Relaxed crystal structures

LaCuTeSe (P21/c), relaxed in r2SCAN+rVV10:
{"group": "P2_1/c", "cell": {"a": 6.645, "b": 7.897, "c": 7.573, "beta": 94.96}, "sites": [["La", "4e", 0.1582, 0.0353, 0.2842], ["Cu", "4e", 0.4453, 0.655, 0.4549], ["Te", "4e", 0.3801, 0.1059, 0.7234], ["Se", "4e", 0.0967, 0.7254, 0.5002]]}

YCuTeSe (P21/c), relaxed in r2SCAN+rVV10:
{"group": "P2_1/c", "cell": {"a": 6.516, "b": 7.564, "c": 7.405, "beta": 93.63}, "sites": [["Y", "4e", 0.1636, 0.0294, 0.2829], ["Cu", "4e", 0.432, 0.6523, 0.459], ["Te", "4e", 0.3824, 0.109, 0.7198], ["Se", "4e", 0.0763, 0.7264, 0.4987]]}
